Relaxed structures from a DFT study of Hf(MeCp)2Me(OMe) adsorbed on Si(100)-(2×1), with one Cl on each dimer atom

They can include metastable forms and reference structures, such as a clean host or a free molecule. Learned potentials proposed many of the starting structures, and made any amorphous part.

A slab (C14Cl16H52HfOSi112), relaxed in r2SCAN+rVV10 with the first 64 atoms held:
196
Lattice="15.3747 0 0 0 15.3747 0 0 0 35" pbc="T T F"
H 1.139 0 5.004
H 2.705 0 5.004
H 4.983 0 5.004
H 6.548 0 5.004
H 8.826 0 5.004
H 10.392 0 5.004
H 12.67 0 5.004
H 14.236 0 5.004
H 1.137 3.844 5
H 2.707 3.844 5
H 4.981 3.844 5
H 6.55 3.844 5
H 8.824 3.844 5
H 10.394 3.844 5
H 12.668 3.844 5
H 14.238 3.844 5
H 1.139 7.687 5.004
H 2.705 7.687 5.004
H 4.983 7.687 5.004
H 6.548 7.687 5.004
H 8.826 7.687 5.004
H 10.392 7.687 5.004
H 12.67 7.687 5.004
H 14.236 7.687 5.004
H 1.137 11.531 5
H 2.707 11.531 5
H 4.981 11.531 5
H 6.55 11.531 5
H 8.824 11.531 5
H 10.394 11.531 5
H 12.668 11.531 5
H 14.238 11.531 5
Si 0 0 5.927
Si 3.844 0 5.927
Si 7.687 0 5.927
Si 11.531 0 5.927
Si 0 3.844 5.927
Si 3.844 3.844 5.927
Si 7.687 3.844 5.927
Si 11.531 3.844 5.927
Si 0 7.687 5.927
Si 3.844 7.687 5.927
Si 7.687 7.687 5.927
Si 11.531 7.687 5.927
Si 0 11.531 5.927
Si 3.844 11.531 5.927
Si 7.687 11.531 5.927
Si 11.531 11.531 5.927
Si 0 1.922 7.286
Si 3.844 1.922 7.286
Si 7.687 1.922 7.286
Si 11.531 1.922 7.286
Si 0 5.766 7.286
Si 3.844 5.766 7.286
Si 7.687 5.766 7.286
Si 11.531 5.766 7.286
Si 0 9.609 7.286
Si 3.844 9.609 7.286
Si 7.687 9.609 7.286
Si 11.531 9.609 7.286
Si 0 13.453 7.286
Si 3.844 13.453 7.286
Si 7.687 13.453 7.286
Si 11.531 13.453 7.286
Si 1.922 1.953 8.642
Si 5.766 1.954 8.645
Si 9.609 1.953 8.643
Si 13.452 1.954 8.644
Si 1.922 5.734 8.642
Si 5.766 5.734 8.644
Si 9.609 5.735 8.643
Si 13.453 5.734 8.643
Si 1.922 9.639 8.643
Si 5.766 9.639 8.644
Si 9.609 9.64 8.643
Si 13.453 9.639 8.643
Si 1.922 13.423 8.643
Si 5.765 13.424 8.643
Si 9.609 13.423 8.643
Si 13.453 13.424 8.642
Si 1.923 0.001 9.922
Si 5.766 0.002 9.924
Si 9.61 0.001 9.923
Si 13.453 0.001 9.924
Si 1.923 7.686 9.922
Si 5.766 7.686 9.924
Si 9.609 7.687 9.922
Si 13.454 7.686 9.922
Si 1.923 3.844 10.077
Si 5.768 3.845 10.082
Si 9.608 3.844 10.079
Si 13.451 3.845 10.081
Si 1.923 11.531 10.077
Si 5.764 11.532 10.075
Si 9.609 11.532 10.076
Si 13.455 11.533 10.075
Si 0.001 0.001 11.245
Si 3.844 0.001 11.245
Si 7.689 0.002 11.245
Si 11.531 0 11.248
Si 0.001 7.686 11.244
Si 3.844 7.686 11.246
Si 7.688 7.687 11.246
Si 11.531 7.685 11.243
Si 0.001 3.844 11.474
Si 3.844 3.844 11.476
Si 7.691 3.845 11.482
Si 11.527 3.846 11.48
Si 0.001 11.532 11.473
Si 3.844 11.532 11.473
Si 7.686 11.534 11.471
Si 11.534 11.534 11.47
Si 0.002 1.83 12.726
Si 3.845 1.829 12.728
Si 7.689 1.828 12.732
Si 11.527 1.829 12.73
Si 0.002 5.857 12.727
Si 3.844 5.858 12.728
Si 7.692 5.862 12.734
Si 11.525 5.861 12.733
Si 0.003 9.517 12.722
Si 3.844 9.517 12.725
Si 7.684 9.52 12.72
Si 11.534 9.519 12.714
Si 0.002 13.546 12.725
Si 3.845 13.546 12.724
Si 7.686 13.547 12.723
Si 11.531 13.545 12.728
Si 1.923 1.209 13.94
Si 5.766 1.205 13.941
Si 9.609 1.2 13.947
Si 13.453 1.214 13.936
Si 1.923 6.479 13.941
Si 5.766 6.479 13.94
Si 13.452 6.477 13.937
Si 1.923 8.898 13.939
Si 5.765 8.896 13.937
Si 9.611 8.923 13.929
Si 13.454 8.893 13.928
Si 1.924 14.164 13.939
Si 5.765 14.161 13.94
Si 9.607 14.155 13.942
Si 13.456 14.172 13.935
Si 9.609 6.502 13.952
Cl 9.626 9.697 15.836
Cl 1.921 1.912 15.876
Cl 5.767 1.907 15.878
Cl 9.611 1.893 15.888
Cl 13.453 1.914 15.873
Cl 1.921 5.777 15.877
Cl 5.771 5.786 15.88
Cl 9.607 5.834 15.902
Cl 13.448 5.787 15.878
Cl 1.921 9.604 15.873
Cl 5.762 9.591 15.874
Cl 13.457 9.583 15.868
Cl 5.782 13.443 15.864
Cl 9.601 13.432 15.868
Cl 1.928 13.46 15.874
Cl 13.47 13.489 15.88
H 11.692 11.629 17.187
H 7.394 11.111 17.572
H 8.053 8.612 18.012
H 10.862 8.474 18.104
H 7.597 12.77 18.126
C 11.691 11.453 18.267
H 12.415 10.656 18.479
C 7.371 11.752 18.458
O 10.42 11.094 18.692
H 8.91 14.631 18.7
H 6.341 11.756 18.831
H 12.045 12.369 18.76
H 10.596 14.12 18.757
H 10.755 6.978 19.031
C 10.737 8.069 19.108
C 8.228 8.731 19.071
C 9.758 14.461 19.365
H 11.598 8.372 19.706
C 9.46 8.53 19.728
H 10.036 0.053 19.794
H 6.223 9.344 19.829
Hf 8.927 11.031 19.919
C 7.259 9.122 20.034
C 9.413 13.486 20.443
H 7.2 13.641 20.544
C 8.111 13.207 20.927
C 9.262 8.849 21.095
H 11.386 12.67 21.067
C 10.314 12.703 21.202
C 7.892 9.177 21.287
H 10.017 8.787 21.865
C 8.207 12.266 21.975
C 9.577 11.944 22.141
H 7.429 9.436 22.226
H 7.383 11.868 22.546
H 9.987 11.256 22.864

A slab (C14Cl16H52HfOSi112), relaxed in r2SCAN+rVV10 with the first 64 atoms held:
196
Lattice="15.3747 0 0 0 15.3747 0 0 0 35" pbc="T T F"
H 1.139 0 5.004
H 2.705 0 5.004
H 4.983 0 5.004
H 6.548 0 5.004
H 8.826 0 5.004
H 10.392 0 5.004
H 12.67 0 5.004
H 14.236 0 5.004
H 1.137 3.844 5
H 2.707 3.844 5
H 4.981 3.844 5
H 6.55 3.844 5
H 8.824 3.844 5
H 10.394 3.844 5
H 12.668 3.844 5
H 14.238 3.844 5
H 1.139 7.687 5.004
H 2.705 7.687 5.004
H 4.983 7.687 5.004
H 6.548 7.687 5.004
H 8.826 7.687 5.004
H 10.392 7.687 5.004
H 12.67 7.687 5.004
H 14.236 7.687 5.004
H 1.137 11.531 5
H 2.707 11.531 5
H 4.981 11.531 5
H 6.55 11.531 5
H 8.824 11.531 5
H 10.394 11.531 5
H 12.668 11.531 5
H 14.238 11.531 5
Si 0 0 5.927
Si 3.844 0 5.927
Si 7.687 0 5.927
Si 11.531 0 5.927
Si 0 3.844 5.927
Si 3.844 3.844 5.927
Si 7.687 3.844 5.927
Si 11.531 3.844 5.927
Si 0 7.687 5.927
Si 3.844 7.687 5.927
Si 7.687 7.687 5.927
Si 11.531 7.687 5.927
Si 0 11.531 5.927
Si 3.844 11.531 5.927
Si 7.687 11.531 5.927
Si 11.531 11.531 5.927
Si 0 1.922 7.286
Si 3.844 1.922 7.286
Si 7.687 1.922 7.286
Si 11.531 1.922 7.286
Si 0 5.766 7.286
Si 3.844 5.766 7.286
Si 7.687 5.766 7.286
Si 11.531 5.766 7.286
Si 0 9.609 7.286
Si 3.844 9.609 7.286
Si 7.687 9.609 7.286
Si 11.531 9.609 7.286
Si 0 13.453 7.286
Si 3.844 13.453 7.286
Si 7.687 13.453 7.286
Si 11.531 13.453 7.286
Si 1.922 1.952 8.643
Si 5.765 1.951 8.643
Si 9.609 1.951 8.642
Si 13.453 1.951 8.642
Si 1.922 5.735 8.643
Si 5.766 5.735 8.644
Si 9.609 5.735 8.643
Si 13.453 5.736 8.643
Si 1.922 9.641 8.642
Si 5.766 9.64 8.644
Si 9.609 9.641 8.643
Si 13.453 9.641 8.643
Si 1.921 13.422 8.643
Si 5.766 13.422 8.645
Si 9.609 13.422 8.644
Si 13.453 13.422 8.644
Si 1.92 0 9.924
Si 5.765 -0.001 9.925
Si 9.609 0 9.924
Si 13.452 -0.001 9.924
Si 1.924 7.69 9.921
Si 5.766 7.688 9.924
Si 9.609 7.689 9.921
Si 13.454 7.689 9.922
Si 1.922 3.843 10.076
Si 5.764 3.843 10.077
Si 9.608 3.842 10.076
Si 13.454 3.842 10.075
Si 1.921 11.531 10.079
Si 5.766 11.53 10.081
Si 9.61 11.531 10.08
Si 13.452 11.531 10.081
Si -0.002 0.001 11.248
Si 3.842 -0.001 11.245
Si 7.687 -0.001 11.247
Si 11.531 -0.001 11.247
Si 0.002 7.691 11.243
Si 3.844 7.688 11.246
Si 7.688 7.688 11.246
Si 11.531 7.691 11.242
Si 0.001 3.841 11.473
Si 3.843 3.843 11.474
Si 7.686 3.84 11.473
Si 11.532 3.839 11.469
Si -0.001 11.532 11.478
Si 3.843 11.531 11.476
Si 7.689 11.53 11.478
Si 11.53 11.531 11.48
Si 3.841 1.828 12.726
Si 7.685 1.829 12.729
Si 11.531 1.829 12.726
Si 15.373 1.829 12.73
Si 0.005 5.858 12.717
Si 3.842 5.857 12.726
Si 7.686 5.855 12.721
Si 11.533 5.856 12.712
Si 0 9.517 12.729
Si 3.843 9.517 12.729
Si 7.691 9.514 12.731
Si 11.529 9.514 12.732
Si -0.002 13.547 12.73
Si 3.842 13.545 12.727
Si 7.689 13.545 12.729
Si 11.53 13.547 12.731
Si 1.92 1.21 13.943
Si 5.761 1.205 13.937
Si 9.609 1.215 13.942
Si 13.451 1.212 13.946
Si 1.921 6.476 13.94
Si 5.766 6.48 13.934
Si 9.614 6.463 13.928
Si 13.456 6.472 13.922
Si 1.922 8.896 13.942
Si 5.766 8.897 13.941
Si 9.609 8.883 13.947
Si 13.452 8.89 13.939
Si 1.921 14.166 13.942
Si 5.764 14.162 13.939
Si 9.609 14.169 13.946
Si 13.452 14.167 13.944
Cl 13.465 5.748 15.849
Cl 1.917 1.914 15.876
Cl 5.75 1.898 15.876
Cl 9.614 1.927 15.873
Cl 13.442 1.917 15.881
Cl 9.63 5.72 15.852
Cl 1.918 5.77 15.874
Cl 5.769 5.786 15.874
Cl 1.922 9.597 15.878
Cl 5.772 9.586 15.881
Cl 9.603 9.553 15.895
Cl 13.446 9.571 15.884
Cl 1.922 13.462 15.877
Cl 5.765 13.46 15.874
Cl 9.611 13.47 15.882
Cl 13.45 13.465 15.88
H 7.667 3.74 17.186
H 11.591 3.933 17.392
H 8.121 6.804 18.138
H 10.693 7.552 18.185
C 7.563 3.865 18.27
C 11.836 4.017 18.441
H 6.931 4.746 18.447
H 11.578 1.097 18.474
H 12.725 6.058 18.589
H 7.036 2.986 18.661
H 9.978 1.755 18.819
O 8.81 3.985 18.872
C 8.718 6.959 19.026
C 10.081 7.336 19.048
C 12.425 5.141 19.072
C 10.998 1.672 19.2
C 11.601 3.02 19.423
Hf 10.074 5.014 19.927
H 10.967 1.106 20.131
H 6.141 6.799 20.111
C 12.542 4.853 20.45
C 8.269 6.788 20.354
C 10.479 7.427 20.406
C 12.03 3.551 20.661
H 6.764 5.301 20.798
C 6.894 6.386 20.785
H 11.457 7.71 20.764
H 12.943 5.508 21.208
C 9.369 7.077 21.205
H 11.971 3.041 21.61
H 6.682 6.749 21.791
H 9.456 3.084 21.881
C 9.442 4.179 21.925
H 8.423 4.478 22.19
H 9.349 7.032 22.283
H 10.088 4.472 22.76

A slab (C14Cl16H52HfOSi112), relaxed in r2SCAN+rVV10 with the first 64 atoms held:
196
Lattice="15.3747 0 0 0 15.3747 0 0 0 35" pbc="T T F"
H 1.139 0 5.004
H 2.705 0 5.004
H 4.983 0 5.004
H 6.548 0 5.004
H 8.826 0 5.004
H 10.392 0 5.004
H 12.67 0 5.004
H 14.236 0 5.004
H 1.137 3.844 5
H 2.707 3.844 5
H 4.981 3.844 5
H 6.55 3.844 5
H 8.824 3.844 5
H 10.394 3.844 5
H 12.668 3.844 5
H 14.238 3.844 5
H 1.139 7.687 5.004
H 2.705 7.687 5.004
H 4.983 7.687 5.004
H 6.548 7.687 5.004
H 8.826 7.687 5.004
H 10.392 7.687 5.004
H 12.67 7.687 5.004
H 14.236 7.687 5.004
H 1.137 11.531 5
H 2.707 11.531 5
H 4.981 11.531 5
H 6.55 11.531 5
H 8.824 11.531 5
H 10.394 11.531 5
H 12.668 11.531 5
H 14.238 11.531 5
Si 0 0 5.927
Si 3.844 0 5.927
Si 7.687 0 5.927
Si 11.531 0 5.927
Si 0 3.844 5.927
Si 3.844 3.844 5.927
Si 7.687 3.844 5.927
Si 11.531 3.844 5.927
Si 0 7.687 5.927
Si 3.844 7.687 5.927
Si 7.687 7.687 5.927
Si 11.531 7.687 5.927
Si 0 11.531 5.927
Si 3.844 11.531 5.927
Si 7.687 11.531 5.927
Si 11.531 11.531 5.927
Si 0 1.922 7.286
Si 3.844 1.922 7.286
Si 7.687 1.922 7.286
Si 11.531 1.922 7.286
Si 0 5.766 7.286
Si 3.844 5.766 7.286
Si 7.687 5.766 7.286
Si 11.531 5.766 7.286
Si 0 9.609 7.286
Si 3.844 9.609 7.286
Si 7.687 9.609 7.286
Si 11.531 9.609 7.286
Si 0 13.453 7.286
Si 3.844 13.453 7.286
Si 7.687 13.453 7.286
Si 11.531 13.453 7.286
Si 1.922 1.953 8.643
Si 5.766 1.953 8.643
Si 9.609 1.952 8.643
Si 13.453 1.952 8.643
Si 1.922 5.737 8.643
Si 5.766 5.736 8.643
Si 9.609 5.737 8.642
Si 13.453 5.736 8.643
Si 1.922 9.641 8.644
Si 5.766 9.64 8.644
Si 9.609 9.64 8.644
Si 13.453 9.64 8.643
Si 1.922 13.422 8.644
Si 5.765 13.422 8.643
Si 9.609 13.42 8.642
Si 13.453 13.421 8.642
Si 1.922 -0.001 9.923
Si 5.765 0 9.922
Si 1.923 7.689 9.924
Si 5.766 7.688 9.924
Si 9.608 7.688 9.925
Si 13.453 7.688 9.923
Si 9.61 15.372 9.921
Si 13.454 15.373 9.921
Si 1.921 3.845 10.076
Si 5.765 3.845 10.077
Si 9.611 3.846 10.075
Si 13.453 3.845 10.076
Si 1.924 11.532 10.081
Si 5.765 11.531 10.079
Si 9.607 11.531 10.081
Si 13.453 11.53 10.078
Si 3.844 0.001 11.246
Si -0.001 7.688 11.245
Si 3.845 7.689 11.247
Si 7.686 7.687 11.248
Si 11.531 7.687 11.247
Si 0 15.373 11.245
Si 7.688 15.371 11.241
Si 11.533 15.372 11.242
Si 0 3.845 11.473
Si 3.842 3.848 11.472
Si 7.689 3.848 11.47
Si 11.532 3.845 11.473
Si 0 11.531 11.476
Si 3.846 11.533 11.481
Si 7.684 11.532 11.48
Si 11.532 11.53 11.475
Si 0 1.83 12.722
Si 3.841 1.834 12.721
Si 7.692 1.831 12.711
Si 11.535 1.829 12.719
Si 0.001 5.859 12.725
Si 3.842 5.86 12.726
Si 7.685 5.857 12.73
Si 11.531 5.857 12.728
Si 0.001 9.516 12.727
Si 3.845 9.516 12.731
Si 7.684 9.516 12.73
Si 11.532 9.516 12.727
Si 0.001 13.545 12.728
Si 7.682 13.548 12.732
Si 11.532 13.544 12.726
Si 3.848 13.55 12.732
Si 1.92 1.209 13.934
Si 5.77 1.235 13.928
Si 9.612 1.207 13.924
Si 13.454 1.211 13.937
Si 1.92 6.475 13.942
Si 5.763 6.471 13.947
Si 9.608 6.479 13.94
Si 13.454 6.477 13.94
Si 1.921 8.894 13.941
Si 5.764 8.891 13.946
Si 9.609 8.898 13.94
Si 13.454 8.896 13.94
Si 1.923 14.167 13.941
Si 5.765 14.189 13.949
Si 9.609 14.165 13.935
Si 13.454 14.166 13.94
Cl 5.798 2.006 15.836
Cl 1.91 1.908 15.87
Cl 9.62 1.901 15.863
Cl 13.453 1.918 15.871
Cl 1.938 5.76 15.867
Cl 5.758 5.76 15.879
Cl 9.608 5.784 15.881
Cl 13.457 5.774 15.875
Cl 1.922 9.598 15.876
Cl 5.765 9.592 15.884
Cl 9.609 9.6 15.876
Cl 13.453 9.599 15.876
Cl 1.928 13.48 15.882
Cl 5.758 13.518 15.897
Cl 9.603 13.477 15.877
Cl 13.453 13.465 15.876
H 7.821 3.862 17.345
H 3.527 3.477 17.518
H 4.09 0.894 17.828
H 6.841 0.549 18.118
H 3.82 5.09 18.162
C 7.79 3.52 18.385
C 3.51 4.076 18.434
H 8.444 2.643 18.47
O 6.489 3.2 18.747
H 2.468 4.134 18.766
H 6.729 6.074 18.846
C 4.181 0.956 18.902
H 8.209 4.315 19.017
H 5.19 6.918 18.998
H 6.616 14.428 19.026
C 6.636 0.144 19.11
H 2.16 1.663 19.521
C 5.34 0.652 19.647
C 6.036 6.522 19.56
H 7.468 0.409 19.765
C 3.159 1.367 19.799
Hf 4.944 3.168 19.913
H 6.548 7.367 20.027
C 5.578 5.541 20.59
H 3.381 5.857 20.605
C 5.046 0.923 21.007
C 4.239 5.339 21.005
C 3.686 1.329 21.102
H 7.455 4.548 21.258
C 6.384 4.656 21.347
H 5.728 0.78 21.833
H 3.161 1.58 22.01
C 4.216 4.342 22.004
C 5.55 3.912 22.213
H 3.34 3.982 22.519
H 5.874 3.162 22.918

A slab (C14Cl16H52HfOSi112), relaxed in r2SCAN+rVV10 with the first 64 atoms held:
196
Lattice="15.3747 0 0 0 15.3747 0 0 0 35" pbc="T T F"
H 1.139 0 5.004
H 2.705 0 5.004
H 4.983 0 5.004
H 6.548 0 5.004
H 8.826 0 5.004
H 10.392 0 5.004
H 12.67 0 5.004
H 14.236 0 5.004
H 1.137 3.844 5
H 2.707 3.844 5
H 4.981 3.844 5
H 6.55 3.844 5
H 8.824 3.844 5
H 10.394 3.844 5
H 12.668 3.844 5
H 14.238 3.844 5
H 1.139 7.687 5.004
H 2.705 7.687 5.004
H 4.983 7.687 5.004
H 6.548 7.687 5.004
H 8.826 7.687 5.004
H 10.392 7.687 5.004
H 12.67 7.687 5.004
H 14.236 7.687 5.004
H 1.137 11.531 5
H 2.707 11.531 5
H 4.981 11.531 5
H 6.55 11.531 5
H 8.824 11.531 5
H 10.394 11.531 5
H 12.668 11.531 5
H 14.238 11.531 5
Si 0 0 5.927
Si 3.844 0 5.927
Si 7.687 0 5.927
Si 11.531 0 5.927
Si 0 3.844 5.927
Si 3.844 3.844 5.927
Si 7.687 3.844 5.927
Si 11.531 3.844 5.927
Si 0 7.687 5.927
Si 3.844 7.687 5.927
Si 7.687 7.687 5.927
Si 11.531 7.687 5.927
Si 0 11.531 5.927
Si 3.844 11.531 5.927
Si 7.687 11.531 5.927
Si 11.531 11.531 5.927
Si 0 1.922 7.286
Si 3.844 1.922 7.286
Si 7.687 1.922 7.286
Si 11.531 1.922 7.286
Si 0 5.766 7.286
Si 3.844 5.766 7.286
Si 7.687 5.766 7.286
Si 11.531 5.766 7.286
Si 0 9.609 7.286
Si 3.844 9.609 7.286
Si 7.687 9.609 7.286
Si 11.531 9.609 7.286
Si 0 13.453 7.286
Si 3.844 13.453 7.286
Si 7.687 13.453 7.286
Si 11.531 13.453 7.286
Si 1.922 1.953 8.644
Si 5.766 1.953 8.644
Si 9.609 1.951 8.645
Si 13.453 1.953 8.644
Si 1.922 5.734 8.643
Si 5.766 5.733 8.643
Si 9.609 5.732 8.642
Si 13.453 5.735 8.644
Si 1.922 9.64 8.643
Si 5.766 9.639 8.643
Si 9.609 9.64 8.643
Si 13.453 9.64 8.643
Si 1.922 13.424 8.642
Si 5.766 13.423 8.643
Si 9.609 13.423 8.643
Si 13.453 13.423 8.643
Si 1.922 0.001 9.924
Si 5.766 0 9.924
Si 9.608 -0.001 9.926
Si 13.452 0 9.924
Si 1.921 7.686 9.921
Si 5.767 7.685 9.921
Si 9.61 7.685 9.92
Si 13.453 7.687 9.924
Si 1.922 3.844 10.08
Si 5.766 3.843 10.08
Si 9.608 3.843 10.08
Si 13.453 3.844 10.079
Si 1.921 11.532 10.075
Si 5.767 11.532 10.075
Si 9.61 11.533 10.077
Si 13.452 11.531 10.077
Si -0.001 0.001 11.246
Si 3.845 0.001 11.245
Si 11.531 -0.001 11.248
Si 0.001 7.688 11.246
Si 3.844 7.683 11.241
Si 7.689 7.682 11.242
Si 11.53 7.686 11.244
Si 7.686 15.372 11.25
Si 0 3.843 11.477
Si 3.844 3.843 11.478
Si 7.686 3.842 11.479
Si 11.531 3.842 11.477
Si 0 11.532 11.473
Si 3.844 11.534 11.469
Si 7.689 11.534 11.473
Si 11.531 11.532 11.475
Si 0 1.828 12.729
Si 3.845 1.828 12.729
Si 7.686 1.827 12.73
Si 11.531 1.828 12.729
Si 0 5.859 12.727
Si 3.844 5.859 12.73
Si 7.686 5.858 12.731
Si 11.53 5.858 12.727
Si 0 9.519 12.726
Si 3.845 9.517 12.71
Si 7.693 9.516 12.714
Si 11.529 9.516 12.722
Si -0.001 13.546 12.725
Si 3.847 13.546 12.724
Si 7.685 13.544 12.733
Si 11.531 13.545 12.73
Si 1.922 1.207 13.942
Si 5.765 1.207 13.945
Si 9.609 1.208 13.943
Si 13.453 1.209 13.944
Si 1.921 6.482 13.941
Si 5.764 6.487 13.941
Si 9.609 6.479 13.941
Si 13.452 6.479 13.939
Si 1.929 8.9 13.93
Si 5.769 8.905 13.919
Si 9.608 8.898 13.939
Si 13.45 8.897 13.933
Si 1.923 14.163 13.932
Si 9.609 14.163 13.944
Si 13.454 14.163 13.943
Si 5.762 14.161 13.951
Cl 5.779 9.645 15.839
Cl 1.923 1.903 15.879
Cl 5.762 1.918 15.877
Cl 9.609 1.913 15.877
Cl 13.455 1.913 15.877
Cl 1.911 5.796 15.883
Cl 5.753 5.812 15.888
Cl 9.608 5.778 15.877
Cl 13.451 5.784 15.877
Cl 1.963 9.609 15.866
Cl 9.604 9.605 15.871
Cl 13.446 9.602 15.867
Cl 1.93 13.454 15.867
Cl 5.742 13.455 15.884
Cl 9.607 13.462 15.879
Cl 13.463 13.457 15.878
H 0.142 11.44 17.282
H 3.683 11.322 17.448
H 0.228 8.348 17.663
H 2.902 7.554 18.19
H 15.059 6.849 18.408
C 15.327 11.411 18.362
H 5.076 9.294 18.527
H 14.39 10.862 18.524
C 3.998 11.245 18.478
C 15.369 7.877 18.618
H 15.175 12.443 18.705
H 2.04 13.328 18.794
H 3.563 14.212 18.789
C 4.729 10.174 19.046
O 1.006 10.819 19.04
H 14.515 8.398 19.052
C 2.527 7.711 19.192
C 2.973 13.474 19.34
C 1.162 7.889 19.545
C 3.721 12.192 19.496
Hf 2.443 10.049 20.061
H 2.728 13.903 20.313
H 4.365 7.558 20.448
C 3.296 7.695 20.387
C 4.908 10.453 20.421
C 4.283 11.69 20.693
C 1.113 8.061 20.94
H 5.418 9.828 21.138
C 2.428 7.937 21.464
H 0.22 8.261 21.514
H 4.23 12.175 21.656
C 1.779 10.919 22.032
H 1.708 12.01 21.954
H 0.784 10.548 22.297
H 2.705 8.024 22.503
H 2.44 10.701 22.876

A slab (C14Cl16H52HfOSi112), relaxed in r2SCAN+rVV10 with the first 64 atoms held:
196
Lattice="15.3747 0 0 0 15.3747 0 0 0 35" pbc="T T F"
H 1.139 0 5.004
H 2.705 0 5.004
H 4.983 0 5.004
H 6.548 0 5.004
H 8.826 0 5.004
H 10.392 0 5.004
H 12.67 0 5.004
H 14.236 0 5.004
H 1.137 3.844 5
H 2.707 3.844 5
H 4.981 3.844 5
H 6.55 3.844 5
H 8.824 3.844 5
H 10.394 3.844 5
H 12.668 3.844 5
H 14.238 3.844 5
H 1.139 7.687 5.004
H 2.705 7.687 5.004
H 4.983 7.687 5.004
H 6.548 7.687 5.004
H 8.826 7.687 5.004
H 10.392 7.687 5.004
H 12.67 7.687 5.004
H 14.236 7.687 5.004
H 1.137 11.531 5
H 2.707 11.531 5
H 4.981 11.531 5
H 6.55 11.531 5
H 8.824 11.531 5
H 10.394 11.531 5
H 12.668 11.531 5
H 14.238 11.531 5
Si 0 0 5.927
Si 3.844 0 5.927
Si 7.687 0 5.927
Si 11.531 0 5.927
Si 0 3.844 5.927
Si 3.844 3.844 5.927
Si 7.687 3.844 5.927
Si 11.531 3.844 5.927
Si 0 7.687 5.927
Si 3.844 7.687 5.927
Si 7.687 7.687 5.927
Si 11.531 7.687 5.927
Si 0 11.531 5.927
Si 3.844 11.531 5.927
Si 7.687 11.531 5.927
Si 11.531 11.531 5.927
Si 0 1.922 7.286
Si 3.844 1.922 7.286
Si 7.687 1.922 7.286
Si 11.531 1.922 7.286
Si 0 5.766 7.286
Si 3.844 5.766 7.286
Si 7.687 5.766 7.286
Si 11.531 5.766 7.286
Si 0 9.609 7.286
Si 3.844 9.609 7.286
Si 7.687 9.609 7.286
Si 11.531 9.609 7.286
Si 0 13.453 7.286
Si 3.844 13.453 7.286
Si 7.687 13.453 7.286
Si 11.531 13.453 7.286
Si 1.921 1.953 8.642
Si 5.766 1.952 8.643
Si 9.61 1.952 8.643
Si 13.453 1.952 8.644
Si 1.922 5.734 8.644
Si 5.766 5.734 8.643
Si 9.609 5.734 8.644
Si 13.453 5.735 8.644
Si 1.921 9.64 8.643
Si 5.765 9.64 8.643
Si 9.609 9.64 8.643
Si 13.453 9.64 8.644
Si 1.921 13.422 8.642
Si 5.765 13.422 8.643
Si 9.61 13.422 8.643
Si 13.453 13.424 8.645
Si 1.918 0.001 9.92
Si 5.765 -0.001 9.922
Si 9.609 0 9.922
Si 13.451 0.001 9.927
Si 1.921 7.687 9.922
Si 5.766 7.687 9.922
Si 9.61 7.687 9.922
Si 13.453 7.688 9.924
Si 1.923 3.842 10.079
Si 5.766 3.844 10.078
Si 9.608 3.842 10.079
Si 13.452 3.844 10.079
Si 1.921 11.531 10.077
Si 5.765 11.531 10.077
Si 9.609 11.531 10.078
Si 13.453 11.532 10.08
Si 0 0.001 11.249
Si 3.838 0.005 11.237
Si 7.688 0.003 11.242
Si 11.529 0.001 11.249
Si 0 7.688 11.247
Si 3.843 7.689 11.244
Si 7.688 7.688 11.245
Si 11.53 7.688 11.247
Si 0 3.844 11.476
Si 3.845 3.835 11.476
Si 7.686 3.836 11.477
Si 11.53 3.843 11.476
Si 0 11.532 11.477
Si 3.842 11.533 11.473
Si 7.687 11.533 11.473
Si 11.53 11.532 11.477
Si -0.001 1.832 12.731
Si 3.868 1.82 12.728
Si 7.666 1.821 12.731
Si 11.53 1.831 12.732
Si -0.001 5.858 12.728
Si 3.841 5.855 12.72
Si 7.689 5.855 12.722
Si 11.53 5.858 12.728
Si -0.001 9.517 12.728
Si 3.842 9.519 12.725
Si 7.689 9.518 12.725
Si 11.53 9.517 12.728
Si 0 13.547 12.732
Si 7.685 13.548 12.721
Si 11.53 13.545 12.73
Si 3.843 13.551 12.715
Si 1.933 1.217 13.927
Si 9.598 1.211 13.929
Si 13.452 1.21 13.945
Si 1.923 6.477 13.94
Si 5.764 6.484 13.924
Si 9.607 6.478 13.94
Si 13.452 6.478 13.942
Si 1.922 8.897 13.941
Si 5.765 8.902 13.936
Si 9.608 8.898 13.942
Si 13.452 8.897 13.941
Si 1.926 14.173 13.936
Si 5.762 14.19 13.918
Si 9.604 14.168 13.937
Si 13.451 14.166 13.944
Si 5.767 1.227 14
C 5.736 1.831 15.768
H 5.67 2.921 15.799
Cl 5.739 13.435 15.847
Cl 1.949 1.911 15.875
Cl 9.567 1.892 15.879
Cl 13.448 1.909 15.882
Cl 1.931 5.768 15.875
Cl 5.765 5.787 15.871
Cl 9.602 5.769 15.875
Cl 13.452 5.774 15.877
Cl 1.924 9.602 15.876
Cl 5.767 9.59 15.877
Cl 9.606 9.603 15.876
Cl 13.452 9.601 15.876
Cl 1.935 13.49 15.883
Cl 9.592 13.483 15.882
Cl 13.45 13.464 15.88
H 4.862 1.419 16.274
H 6.628 1.53 16.32
H 7.816 3.754 17.431
H 7.488 14.906 17.661
H 3.819 0.341 18.122
H 4.352 2.979 18.095
H 6.276 4.112 18.235
C 7.256 3.635 18.366
O 7.14 2.281 18.69
C 7.351 14.747 18.72
H 9.506 1.226 18.795
H 5.358 13.757 18.827
C 3.933 0.979 18.986
C 4.191 2.373 18.975
H 10.327 15.075 19.134
H 7.787 4.174 19.161
C 6.223 14.155 19.334
C 9.593 0.413 19.518
C 8.271 15.13 19.73
H 4.817 4.876 19.948
Hf 6.186 1.186 19.997
C 3.781 0.585 20.34
C 4.238 2.841 20.304
H 9.976 0.827 20.451
C 6.433 14.175 20.735
H 3.564 14.962 20.689
C 4.428 4.252 20.753
C 7.693 14.772 20.971
C 3.993 1.719 21.147
H 3.473 4.679 21.07
H 5.757 13.802 21.489
H 5.118 4.309 21.595
Cl 7.085 2.352 21.914
H 8.132 14.961 21.938
H 3.985 1.744 22.226
